Relaxed surfaces of Ba2NiO4 (I4/mmm)

Miller indices refer to the conventional cell with roughly a = 4.1 Å, c = 13.2 Å. A slab's termination, or an adsorbate's site, needn't be the most stable one. Unless it was free, the lattice is the bulk crystal's, which may come from another functional.

A (001) slab (4 Ba, 2 Ni and 8 O atoms, net moment 1.7 μB), relaxed in RPBE:
14
Lattice="4.0583 0 0 0 4.0583 0 0 0 26.2638" pbc="T T F"
O 0 0 7.924
Ba 2.029 2.029 7.997
Ni 0 0 9.822
O 2.029 0 9.799
O 0 2.029 9.799
O 0 0 11.741
Ba 2.029 2.029 11.652
O 2.029 2.029 14.523
Ba 0 0 14.612
Ni 2.029 2.029 16.442
O 2.029 0 16.465
O 0 2.029 16.465
Ba 0 0 18.266
O 2.029 2.029 18.34

A (001) slab with H added as an adsorbate (8 Ba, 1 H, 4 Ni and 16 O atoms, net moment 2.6 μB), relaxed in RPBE with the first 18 atoms held:
29
Lattice="4.0583 4.0583 0 -4.0583 4.0583 0 0 0 26.2638" pbc="T T F"
O 0 0 6.674
Ba -2.029 2.029 6.747
Ba 2.029 2.029 6.747
O 0 4.058 6.674
O 0 2.029 8.549
O -2.029 4.058 8.549
O 2.029 4.058 8.549
O 0 6.088 8.549
Ni 0 0 8.572
Ni 0 4.058 8.572
Ba -2.029 2.029 10.402
Ba 2.029 2.029 10.402
O 0 0 10.491
O 0 4.058 10.491
O -2.029 2.029 13.273
O 2.029 2.029 13.273
Ba 0 0 13.362
Ba 0 4.058 13.362
Ni -2.03 2.03 15.051
Ni 2.027 2.029 15.22
O -0.095 2.031 15.34
O -2.029 3.963 15.341
O 2.029 4.157 15.34
O 0.096 6.089 15.34
O 2.029 2.03 17.109
Ba -0.001 0.003 17.165
Ba 0.002 4.061 17.165
O 2.029 6.082 18.261
H -2.03 2.031 19.233

A (001) slab with OH added as an adsorbate (8 Ba, 1 H, 4 Ni and 17 O atoms, net moment 4.6 μB), relaxed in RPBE with the first 18 atoms held:
30
Lattice="4.0583 4.0583 0 -4.0583 4.0583 0 0 0 26.2638" pbc="T T F"
O 0 0 6.674
Ba -2.029 2.029 6.747
Ba 2.029 2.029 6.747
O 0 4.058 6.674
O 0 2.029 8.549
O -2.029 4.058 8.549
O 2.029 4.058 8.549
O 0 6.088 8.549
Ni 0 0 8.572
Ni 0 4.058 8.572
Ba -2.029 2.029 10.402
Ba 2.029 2.029 10.402
O 0 0 10.491
O 0 4.058 10.491
O -2.029 2.029 13.273
O 2.029 2.029 13.273
Ba 0 0 13.362
Ba 0 4.058 13.362
O 2.091 4.039 15.067
O 0.066 2.037 15.214
Ni 1.985 2.163 15.171
O 0.029 6.031 15.209
Ni 1.958 6.131 15.179
O -2.034 3.968 15.268
O 2.046 2.143 16.986
O 2.033 5.868 16.975
Ba -0.112 4.037 17.203
Ba -3.965 4.052 17.194
O -2.044 3.86 19.07
H -2.043 3.461 19.954

A (001) slab with OH added as an adsorbate (8 Ba, 1 H, 4 Ni and 17 O atoms, net moment 2.6 μB), relaxed in RPBE with the first 18 atoms held:
30
Lattice="4.0583 4.0583 0 -4.0583 4.0583 0 0 0 26.2638" pbc="T T F"
O 0 0 6.674
Ba -2.029 2.029 6.747
Ba 2.029 2.029 6.747
O 0 4.058 6.674
O 0 2.029 8.549
O -2.029 4.058 8.549
O 2.029 4.058 8.549
O 0 6.088 8.549
Ni 0 0 8.572
Ni 0 4.058 8.572
Ba -2.029 2.029 10.402
Ba 2.029 2.029 10.402
O 0 0 10.491
O 0 4.058 10.491
O -2.029 2.029 13.273
O 2.029 2.029 13.273
Ba 0 0 13.362
Ba 0 4.058 13.362
Ni 2.023 2.029 15.055
Ni 2.028 6.088 15.219
O 2.024 3.969 15.335
O -2.034 4.148 15.335
O -0.094 6.088 15.33
O 0.104 2.029 15.363
O 2.027 6.088 17.106
Ba 4.025 4.027 17.158
Ba -0.033 4.09 17.158
O 1.991 2.029 18.132
O -1.107 6.088 19.299
H -1.725 6.088 20.049

A (001) slab (8 Ba, 4 Ni and 16 O atoms, net moment 3.7 μB), relaxed in RPBE with the first 18 atoms held:
28
Lattice="4.0583 4.0583 0 -4.0583 4.0583 0 0 0 26.2638" pbc="T T F"
O 0 0 6.674
Ba -2.029 2.029 6.747
Ba 2.029 2.029 6.747
O 0 4.058 6.674
O 0 2.029 8.549
O -2.029 4.058 8.549
O 2.029 4.058 8.549
O 0 6.088 8.549
Ni 0 0 8.572
Ni 0 4.058 8.572
Ba -2.029 2.029 10.402
Ba 2.029 2.029 10.402
O 0 0 10.491
O 0 4.058 10.491
O -2.029 2.029 13.273
O 2.029 2.029 13.273
Ba 0 0 13.362
Ba 0 4.058 13.362
O 0.011 2.029 15.218
Ni 2.024 2.029 15.193
O -2.017 4.058 15.217
O 2.042 4.058 15.217
O 0.007 6.088 15.216
Ni 2.023 6.088 15.192
Ba 0 0 17.016
Ba 0 4.058 17.016
O -2.026 2.029 17.089
O 2.029 2.029 17.091

A (001) slab with C added as an adsorbate (8 Ba, 1 C, 4 Ni and 16 O atoms, net moment 6.4 μB), relaxed in RPBE with the first 18 atoms held:
29
Lattice="4.0583 4.0583 0 -4.0583 4.0583 0 0 0 26.2638" pbc="T T F"
O 0 0 6.674
Ba -2.029 2.029 6.747
Ba 2.029 2.029 6.747
O 0 4.058 6.674
O 0 2.029 8.549
O -2.029 4.058 8.549
O 2.029 4.058 8.549
O 0 6.088 8.549
Ni 0 0 8.572
Ni 0 4.058 8.572
Ba -2.029 2.029 10.402
Ba 2.029 2.029 10.402
O 0 0 10.491
O 0 4.058 10.491
O -2.029 2.029 13.273
O 2.029 2.029 13.273
Ba 0 0 13.362
Ba 0 4.058 13.362
Ni -2.029 2.029 15.177
O 0 2.039 15.201
Ni 2.029 2.029 15.177
O -2.019 4.058 15.201
O 2.019 4.058 15.201
O 0 6.077 15.201
O -2.029 2.029 17.023
O 2.029 2.029 17.023
Ba 0 0 17.085
Ba 0 4.058 17.069
C 0 0 20.205

A (001) slab with C added as an adsorbate (8 Ba, 1 C, 4 Ni and 16 O atoms, net moment 4 μB), relaxed in RPBE with the first 18 atoms held:
29
Lattice="4.0583 4.0583 0 -4.0583 4.0583 0 0 0 26.2638" pbc="T T F"
O 0 0 6.674
Ba -2.029 2.029 6.747
Ba 2.029 2.029 6.747
O 0 4.058 6.674
O 0 2.029 8.549
O -2.029 4.058 8.549
O 2.029 4.058 8.549
O 0 6.088 8.549
Ni 0 0 8.572
Ni 0 4.058 8.572
Ba -2.029 2.029 10.402
Ba 2.029 2.029 10.402
O 0 0 10.491
O 0 4.058 10.491
O -2.029 2.029 13.273
O 2.029 2.029 13.273
Ba 0 0 13.362
Ba 0 4.058 13.362
Ni -2.026 2.029 15.224
Ni 2.026 2.029 15.224
O 0 2.029 15.609
O -2.029 4.058 15.625
O 2.029 4.058 15.625
O 0 6.088 15.616
Ba 0 4.064 17.17
Ba 0 8.111 17.17
O -1.147 6.088 19.2
O 1.147 6.088 19.2
C 0 6.088 19.703

A (001) slab with N added as an adsorbate (8 Ba, 1 N, 4 Ni and 16 O atoms, net moment 1 μB), relaxed in RPBE with the first 18 atoms held:
29
Lattice="4.0583 4.0583 0 -4.0583 4.0583 0 0 0 26.2638" pbc="T T F"
O 0 0 6.674
Ba -2.029 2.029 6.747
Ba 2.029 2.029 6.747
O 0 4.058 6.674
O 0 2.029 8.549
O -2.029 4.058 8.549
O 2.029 4.058 8.549
O 0 6.088 8.549
Ni 0 0 8.572
Ni 0 4.058 8.572
Ba -2.029 2.029 10.402
Ba 2.029 2.029 10.402
O 0 0 10.491
O 0 4.058 10.491
O -2.029 2.029 13.273
O 2.029 2.029 13.273
Ba 0 0 13.362
Ba 0 4.058 13.362
Ni -2.029 2.029 15.185
O 0 2.032 15.208
Ni 2.029 2.029 15.185
O -2.026 4.058 15.208
O 2.026 4.058 15.208
O 0 6.084 15.208
Ba 0 4.058 17.038
Ba 0 0 17.052
O -2.029 2.029 17.051
O 2.029 2.029 17.051
N 0 0 20.275

A (001) slab with N added as an adsorbate (8 Ba, 1 N, 4 Ni and 16 O atoms, net moment 4.9 μB), relaxed in RPBE with the first 18 atoms held:
29
Lattice="4.0583 4.0583 0 -4.0583 4.0583 0 0 0 26.2638" pbc="T T F"
O 0 0 6.674
Ba -2.029 2.029 6.747
Ba 2.029 2.029 6.747
O 0 4.058 6.674
O 0 2.029 8.549
O -2.029 4.058 8.549
O 2.029 4.058 8.549
O 0 6.088 8.549
Ni 0 0 8.572
Ni 0 4.058 8.572
Ba -2.029 2.029 10.402
Ba 2.029 2.029 10.402
O 0 0 10.491
O 0 4.058 10.491
O -2.029 2.029 13.273
O 2.029 2.029 13.273
Ba 0 0 13.362
Ba 0 4.058 13.362
Ni -2.023 2.029 15.219
Ni 2.023 2.029 15.219
O 0 2.029 15.6
O -2.029 4.058 15.624
O 2.029 4.058 15.624
O 0 6.088 15.59
Ba 0 4.079 17.183
Ba 0 8.096 17.183
O -1.076 6.088 19.105
O 1.076 6.088 19.105
N 0 6.088 19.809
